Relaxed structures from a DFT study of the W vacancy at the 1/2⟨111⟩ edge dislocation in W (Im-3m)

They can include metastable forms and reference structures, such as a clean host or a free molecule. Learned potentials proposed many of the starting structures, and made any amorphous part.

The defect in the dipole's cell (W608), relaxed in PBEsol with the first 428 atoms held:
608
Lattice="39.8148 0 0 0.4843 31.2347 -2.5757 0 0 7.7272" pbc="T T T"
W 19.298 15.622 -1.289
W 0.711 15.689 -1.291
W 3.355 15.82 -1.294
W 16.659 15.759 -1.286
W 6.01 15.929 -1.294
W 14.012 15.882 -1.284
W 8.679 15.984 -1.291
W 11.351 15.967 -1.287
W 0.592 20.234 -1.29
W 3.272 20.339 -1.292
W 16.762 20.297 -1.286
W 5.967 20.417 -1.292
W 11.377 20.444 -1.288
W 14.076 20.389 -1.286
W 8.672 20.455 -1.29
W 0.388 24.712 -1.285
W 3.152 24.807 -1.289
W 16.925 24.777 -1.291
W 5.909 24.88 -1.291
W 8.663 24.918 -1.29
W 11.415 24.911 -1.289
W 14.168 24.861 -1.289
W 37.164 28.962 -1.287
W 40.011 29.091 -1.287
W 3.028 29.21 -1.289
W 17.08 29.177 -1.29
W 5.849 29.31 -1.29
W 14.257 29.289 -1.29
W 8.653 29.368 -1.291
W 11.45 29.361 -1.29
W 5.374 9.097 -0.057
W 7.901 9.272 -0.063
W 0.574 0.068 -0.001
W 17.627 0.074 -0.002
W 3.426 0.197 -0.001
W 14.772 0.211 -0.003
W 6.273 0.311 -0.003
W 11.928 0.324 0
W 9.102 0.365 -0.002
W 26.237 4.12 -0.001
W 29.012 4.095 0
W 31.789 4.123 0.001
W 23.455 4.192 0
W 34.573 4.195 0
W 20.657 4.295 0.002
W 37.372 4.295 -0.003
W 0.37 4.408 -0.006
W 17.84 4.415 0.005
W 3.21 4.536 -0.01
W 14.991 4.553 0.006
W 6.105 4.687 -0.01
W 12.079 4.715 -0.001
W 9.093 4.819 0
W 23.569 8.638 -0.002
W 26.292 8.576 -0.002
W 29.019 8.553 -0.001
W 31.748 8.574 0.001
W 34.474 8.634 0.002
W 20.855 8.729 0.001
W 37.193 8.722 -0.002
W 18.154 8.838 0.008
W 39.901 8.827 -0.008
W 2.76 8.949 -0.023
W 15.489 8.968 0.026
W 10.375 9.293 0.041
W 37.052 13.234 0.002
W 21.007 13.252 -0.003
W 18.364 13.384 -0.001
W 39.701 13.363 0
W 2.523 13.502 -0.004
W 15.731 13.528 0.002
W 5.157 13.643 -0.005
W 7.801 13.742 -0.004
W 13.098 13.666 0.002
W 10.452 13.753 0
W 39.592 17.923 -0.003
W 2.43 18.047 -0.005
W 5.097 18.148 -0.005
W 15.82 18.071 0.002
W 7.779 18.21 -0.003
W 10.468 18.217 0
W 13.151 18.166 0.002
W 39.41 22.452 0.003
W 2.308 22.552 -0.002
W 5.031 22.632 -0.004
W 15.933 22.578 -0.001
W 7.758 22.681 -0.003
W 10.486 22.687 -0.001
W 13.212 22.651 0
W 39.164 26.873 0.003
W 2.158 26.983 0
W 16.072 27.02 -0.002
W 4.952 27.076 -0.002
W 7.733 27.134 -0.003
W 10.508 27.145 -0.002
W 13.285 27.104 -0.001
W 21.919 31.124 0
W 36.119 31.087 -0.002
W 38.972 31.217 -0.001
W 12.895 9.13 0.063
W 7.845 6.914 1.249
W 25.276 1.925 1.288
W 28.078 1.872 1.288
W 30.875 1.887 1.288
W 22.458 2.027 1.288
W 33.685 1.962 1.288
W 36.509 2.071 1.286
W 19.623 2.152 1.289
W 39.346 2.193 1.285
W 2.385 2.325 1.284
W 16.77 2.29 1.288
W 13.895 2.44 1.286
W 5.261 2.468 1.286
W 8.141 2.579 1.282
W 11.014 2.568 1.288
W 28.098 6.325 1.287
W 30.85 6.332 1.288
W 22.591 6.436 1.289
W 25.346 6.362 1.287
W 33.605 6.383 1.288
W 19.829 6.534 1.292
W 36.365 6.465 1.286
W 17.058 6.646 1.3
W 39.13 6.564 1.281
W 2.091 6.674 1.271
W 4.908 6.789 1.259
W 14.248 6.765 1.31
W 11.331 6.902 1.325
W 25.418 10.831 1.284
W 28.12 10.79 1.286
W 30.826 10.796 1.288
W 33.528 10.847 1.29
W 22.728 10.913 1.284
W 36.219 10.936 1.29
W 20.054 11.022 1.287
W 38.894 11.047 1.287
W 17.401 11.149 1.293
W 1.731 11.175 1.279
W 4.355 11.326 1.27
W 14.775 11.3 1.302
W 6.958 11.479 1.267
W 9.565 11.543 1.288
W 12.173 11.461 1.306
W 38.766 15.598 1.287
W 1.592 15.734 1.284
W 17.539 15.714 1.289
W 14.896 15.844 1.292
W 4.239 15.86 1.281
W 12.24 15.945 1.29
W 6.899 15.955 1.283
W 9.57 15.986 1.287
W 1.483 20.271 1.284
W 4.169 20.369 1.283
W 6.868 20.435 1.285
W 12.278 20.431 1.289
W 14.973 20.361 1.29
W 9.574 20.457 1.287
W 1.309 24.746 1.289
W 4.072 24.835 1.286
W 15.086 24.836 1.286
W 6.828 24.898 1.285
W 9.58 24.921 1.286
W 12.332 24.899 1.287
W 38.115 29.006 1.289
W 1.141 29.131 1.288
W 18.025 29.135 1.285
W 3.97 29.246 1.286
W 6.786 29.336 1.285
W 12.383 29.343 1.285
W 15.196 29.255 1.286
W 9.586 29.374 1.285
W 3.644 8.994 2.544
W 6.228 9.16 2.504
W 8.746 9.3 2.54
W 18.579 0.028 2.575
W 1.525 0.112 2.575
W 4.377 0.238 2.574
W 15.724 0.166 2.573
W 7.218 0.338 2.571
W 12.874 0.291 2.574
W 10.042 0.362 2.574
W 27.163 4.106 2.575
W 29.937 4.099 2.576
W 32.716 4.143 2.576
W 24.384 4.164 2.575
W 35.505 4.226 2.575
W 21.591 4.258 2.577
W 38.308 4.331 2.572
W 1.313 4.449 2.568
W 18.781 4.373 2.579
W 15.946 4.505 2.583
W 4.167 4.583 2.566
W 7.089 4.737 2.574
W 13.058 4.661 2.581
W 10.076 4.81 2.566
W 24.476 8.614 2.573
W 27.2 8.563 2.574
W 29.928 8.555 2.576
W 32.656 8.59 2.577
W 21.758 8.696 2.575
W 35.381 8.661 2.577
W 19.052 8.8 2.581
W 38.098 8.755 2.572
W 0.982 8.865 2.564
W 16.375 8.921 2.593
W 13.754 9.07 2.625
W 11.222 9.255 2.642
W 35.28 13.158 2.579
W 19.244 13.339 2.574
W 37.936 13.276 2.577
W 0.766 13.408 2.574
W 16.608 13.479 2.577
W 3.401 13.55 2.571
W 13.976 13.623 2.578
W 6.037 13.683 2.571
W 11.336 13.732 2.577
W 8.685 13.758 2.573
W 0.66 17.966 2.572
W 16.705 18.033 2.577
W 3.317 18.084 2.57
W 14.043 18.138 2.578
W 5.99 18.174 2.571
W 8.675 18.219 2.573
W 11.364 18.205 2.576
W 0.498 22.487 2.577
W 16.838 22.548 2.574
W 3.215 22.581 2.572
W 14.12 22.63 2.576
W 5.939 22.653 2.572
W 8.667 22.688 2.573
W 11.395 22.68 2.575
W 40.102 26.911 2.577
W 3.09 27.016 2.574
W 17.005 26.986 2.572
W 5.88 27.1 2.573
W 8.658 27.144 2.573
W 11.433 27.137 2.574
W 14.212 27.08 2.574
W 37.07 31.13 2.574
W 20.015 31.216 2.575
W 3.022 6.712 3.841
W 5.87 6.835 3.829
W 5.223 11.382 3.842
W 7.826 11.514 3.846
W 26.212 1.9 3.864
W 29.01 1.869 3.864
W 31.81 1.906 3.864
W 23.399 1.989 3.863
W 34.625 1.996 3.863
W 20.57 2.109 3.864
W 37.454 2.111 3.861
W 0.48 2.236 3.86
W 17.724 2.243 3.864
W 3.342 2.372 3.86
W 14.856 2.39 3.862
W 6.223 2.512 3.862
W 11.973 2.532 3.86
W 9.099 2.584 3.859
W 26.263 6.345 3.862
W 29.015 6.322 3.863
W 31.768 6.345 3.864
W 23.51 6.408 3.863
W 34.524 6.407 3.863
W 20.75 6.499 3.866
W 37.286 6.497 3.86
W 0.238 6.599 3.854
W 17.984 6.607 3.872
W 15.193 6.724 3.884
W 8.96 6.919 3.85
W 12.319 6.864 3.899
W 26.318 10.813 3.861
W 29.022 10.786 3.862
W 31.728 10.808 3.864
W 23.624 10.882 3.859
W 34.427 10.874 3.866
W 20.943 10.983 3.861
W 37.113 10.971 3.865
W 18.283 11.105 3.866
W 39.78 11.088 3.86
W 2.609 11.222 3.852
W 15.648 11.246 3.874
W 13.041 11.413 3.883
W 10.437 11.53 3.874
W 39.646 15.643 3.862
W 18.419 15.668 3.863
W 2.473 15.778 3.858
W 15.778 15.802 3.867
W 5.124 15.897 3.857
W 13.127 15.916 3.867
W 7.788 15.974 3.86
W 10.46 15.981 3.864
W 39.518 20.195 3.863
W 2.377 20.306 3.859
W 15.868 20.331 3.865
W 5.068 20.395 3.859
W 7.77 20.447 3.861
W 13.178 20.412 3.865
W 10.476 20.453 3.863
W 39.28 24.678 3.868
W 2.231 24.778 3.863
W 16.005 24.808 3.861
W 4.99 24.859 3.861
W 7.746 24.911 3.861
W 10.498 24.919 3.862
W 13.25 24.882 3.862
W 39.063 29.049 3.864
W 18.971 29.092 3.86
W 2.086 29.171 3.863
W 16.137 29.217 3.861
W 4.91 29.28 3.861
W 13.319 29.319 3.861
W 7.72 29.356 3.861
W 10.518 29.371 3.861
W 16.676 0.12 5.149
W 5.325 0.277 5.149
W 13.822 0.253 5.149
W 8.161 0.356 5.148
W 36.438 4.259 5.149
W 39.246 4.369 5.146
W 2.259 4.491 5.142
W 5.133 4.634 5.141
W 11.078 4.768 5.137
W 25.384 8.593 5.149
W 39.001 8.79 5.146
W 1.873 8.905 5.135
W 4.513 9.043 5.108
W 7.064 9.223 5.073
W 20.125 13.295 5.148
W 1.645 13.455 5.149
W 4.278 13.598 5.146
W 6.918 13.717 5.147
W 38.711 17.879 5.149
W 1.544 18.008 5.147
W 4.206 18.118 5.146
W 6.884 18.195 5.147
W 4.122 22.608 5.147
W 6.848 22.669 5.148
W 17.939 26.949 5.147
W 6.806 27.119 5.148
W 9.583 27.148 5.149
W 15.141 27.052 5.149
W 39.438 0.025 5.15
W 2.475 0.155 5.151
W 10.984 0.347 5.151
W 25.311 4.14 5.151
W 28.088 4.098 5.151
W 30.863 4.108 5.152
W 22.524 4.224 5.152
W 33.644 4.167 5.151
W 19.72 4.334 5.154
W 16.896 4.459 5.158
W 14.028 4.606 5.156
W 8.095 4.783 5.159
W 28.11 8.556 5.15
W 30.838 8.562 5.152
W 33.565 8.611 5.153
W 22.663 8.666 5.15
W 36.287 8.69 5.151
W 19.952 8.763 5.154
W 17.263 8.878 5.163
W 14.616 9.017 5.187
W 12.057 9.2 5.225
W 9.556 9.3 5.156
W 36.167 13.195 5.154
W 38.819 13.319 5.152
W 17.486 13.431 5.151
W 14.854 13.577 5.154
W 12.218 13.703 5.154
W 9.568 13.762 5.15
W 17.589 17.992 5.153
W 14.932 18.106 5.154
W 9.572 18.221 5.15
W 12.259 18.189 5.153
W 1.403 22.52 5.151
W 15.027 22.606 5.151
W 9.577 22.69 5.15
W 12.304 22.668 5.151
W 38.225 26.834 5.155
W 1.223 26.947 5.152
W 4.022 27.047 5.15
W 12.358 27.123 5.15
W 35.168 31.045 5.15
W 20.968 31.17 5.151
W 38.021 31.173 5.15
W 27.145 1.883 6.44
W 29.943 1.875 6.44
W 32.746 1.932 6.439
W 24.338 1.955 6.439
W 35.567 2.032 6.438
W 21.515 2.067 6.44
W 18.675 2.197 6.44
W 38.399 2.151 6.436
W 1.431 2.28 6.436
W 15.814 2.339 6.439
W 4.301 2.42 6.437
W 12.933 2.49 6.436
W 7.182 2.55 6.436
W 10.057 2.582 6.439
W 27.181 6.332 6.438
W 29.933 6.325 6.439
W 24.428 6.383 6.439
W 32.686 6.362 6.44
W 35.444 6.435 6.438
W 21.671 6.467 6.441
W 38.208 6.53 6.435
W 1.163 6.636 6.426
W 18.907 6.569 6.446
W 3.961 6.749 6.413
W 6.849 6.882 6.393
W 27.219 10.799 6.437
W 29.924 10.788 6.439
W 32.629 10.825 6.441
W 21.835 10.947 6.436
W 24.52 10.855 6.435
W 35.324 10.903 6.442
W 38.005 11.008 6.439
W 0.849 11.131 6.433
W 19.167 11.063 6.44
W 16.523 11.196 6.447
W 3.483 11.273 6.424
W 6.089 11.435 6.417
W 8.694 11.537 6.429
W 37.886 15.553 6.44
W 16.128 6.685 6.456
W 13.293 6.811 6.466
W 10.273 6.922 6.451
W 13.906 11.357 6.457
W 11.304 11.501 6.455
W 29.863 19.709 -1.286
W 27.296 19.765 -1.308
W 32.452 19.846 -1.282
W 24.706 19.89 -1.309
W 35.075 19.994 -1.281
W 22.091 20.053 -1.297
W 37.729 20.119 -1.286
W 19.438 20.186 -1.29
W 28.557 24.22 -1.331
W 25.384 24.387 -1.323
W 31.742 24.369 -1.252
W 22.509 24.548 -1.305
W 34.622 24.488 -1.27
W 37.424 24.602 -1.279
W 19.705 24.673 -1.296
W 28.55 28.649 -1.287
W 25.684 28.73 -1.289
W 31.421 28.701 -1.287
W 34.3 28.827 -1.288
W 22.8 28.89 -1.288
W 19.929 29.041 -1.29
W 29.026 13.024 0
W 23.664 13.136 -0.005
W 26.339 13.054 -0.003
W 31.713 13.053 0.002
W 34.389 13.13 0.003
W 26.38 17.543 -0.012
W 29.026 17.48 0
W 31.667 17.539 0.003
W 23.745 17.667 -0.006
W 34.301 17.666 0
W 21.113 17.816 -0.002
W 36.94 17.798 -0.001
W 18.474 17.952 0.001
W 28.949 21.95 -0.017
W 26.51 22.005 -0.047
W 23.993 22.217 -0.031
W 34.023 22.214 0.022
W 36.693 22.341 0.01
W 21.351 22.366 -0.015
W 18.656 22.483 -0.004
W 27.563 26.428 -0.004
W 30.526 26.465 -0.011
W 24.612 26.605 -0.004
W 33.467 26.614 0.006
W 36.336 26.748 0.006
W 21.725 26.773 -0.005
W 18.885 26.907 -0.004
W 27.614 30.889 -0.001
W 30.436 30.888 0.001
W 24.78 30.98 -0.001
W 33.272 30.968 0.001
W 31.451 22.034 0.054
W 25.468 15.324 1.283
W 28.135 15.262 1.286
W 30.807 15.276 1.29
W 22.817 15.441 1.283
W 33.47 15.357 1.292
W 36.119 15.474 1.289
W 20.178 15.578 1.286
W 28.145 19.696 1.285
W 30.743 19.74 1.297
W 25.548 19.811 1.279
W 33.339 19.883 1.303
W 22.953 19.992 1.278
W 35.963 20.034 1.295
W 20.32 20.143 1.285
W 38.62 20.158 1.289
W 17.657 20.263 1.289
W 29.722 24.319 1.305
W 26.349 24.352 1.275
W 32.723 24.413 1.312
W 23.444 24.505 1.273
W 35.563 24.528 1.305
W 20.634 24.633 1.28
W 38.353 24.639 1.295
W 17.853 24.744 1.284
W 26.643 28.687 1.283
W 29.505 28.65 1.292
W 32.378 28.737 1.286
W 23.763 28.833 1.288
W 35.256 28.872 1.288
W 20.884 28.994 1.287
W 27.378 21.957 2.547
W 24.864 22.148 2.549
W 27.234 13.038 2.573
W 29.922 13.027 2.576
W 24.554 13.104 2.571
W 32.607 13.073 2.578
W 21.891 13.212 2.572
W 27.255 17.502 2.573
W 29.9 17.5 2.584
W 24.621 17.614 2.572
W 32.543 17.583 2.58
W 35.181 17.711 2.579
W 21.992 17.767 2.576
W 37.822 17.842 2.575
W 19.355 17.908 2.578
W 29.809 21.943 2.612
W 32.301 22.11 2.632
W 22.249 22.32 2.566
W 34.908 22.257 2.602
W 19.559 22.447 2.572
W 37.593 22.378 2.585
W 28.558 26.418 2.576
W 25.599 26.537 2.581
W 31.524 26.517 2.579
W 22.683 26.722 2.572
W 34.431 26.662 2.583
W 37.281 26.79 2.582
W 19.828 26.865 2.572
W 25.727 30.943 2.574
W 28.555 30.876 2.576
W 31.379 30.906 2.577
W 34.221 31.006 2.574
W 22.879 31.069 2.575
W 24.408 24.455 3.846
W 26.356 15.293 3.86
W 29.025 15.26 3.863
W 31.694 15.3 3.864
W 23.7 15.398 3.859
W 34.353 15.395 3.866
W 21.057 15.532 3.861
W 37 15.516 3.864
W 29.001 19.736 3.879
W 26.432 19.768 3.865
W 31.589 19.804 3.887
W 23.839 19.944 3.859
W 34.197 19.946 3.879
W 21.209 20.102 3.861
W 36.843 20.078 3.871
W 18.55 20.226 3.864
W 27.44 24.24 3.873
W 30.762 24.322 3.911
W 33.674 24.453 3.892
W 21.569 24.589 3.856
W 36.495 24.564 3.878
W 18.779 24.709 3.859
W 27.595 28.664 3.86
W 30.461 28.666 3.867
W 24.723 28.784 3.863
W 33.34 28.781 3.863
W 21.84 28.943 3.864
W 36.213 28.917 3.865
W 25.446 13.077 5.148
W 22.776 13.173 5.148
W 28.139 17.489 5.15
W 25.497 17.567 5.15
W 22.868 17.717 5.149
W 25.941 22.128 5.08
W 23.203 22.279 5.131
W 20.473 22.407 5.143
W 17.753 22.517 5.149
W 29.537 26.429 5.148
W 26.579 26.483 5.149
W 20.774 26.821 5.147
W 26.672 30.911 5.15
W 28.13 13.027 5.15
W 30.818 13.037 5.152
W 33.499 13.1 5.153
W 30.786 17.509 5.151
W 33.423 17.623 5.153
W 36.061 17.755 5.152
W 20.235 17.864 5.152
W 30.31 22.057 5.232
W 33.048 22.184 5.191
W 35.774 22.302 5.169
W 38.492 22.414 5.157
W 32.498 26.566 5.157
W 23.646 26.666 5.15
W 35.386 26.707 5.159
W 29.494 30.877 5.153
W 32.324 30.935 5.152
W 23.83 31.023 5.152
W 27.247 15.276 6.436
W 29.917 15.261 6.44
W 32.583 15.326 6.442
W 24.585 15.36 6.436
W 35.237 15.433 6.441
W 21.937 15.487 6.436
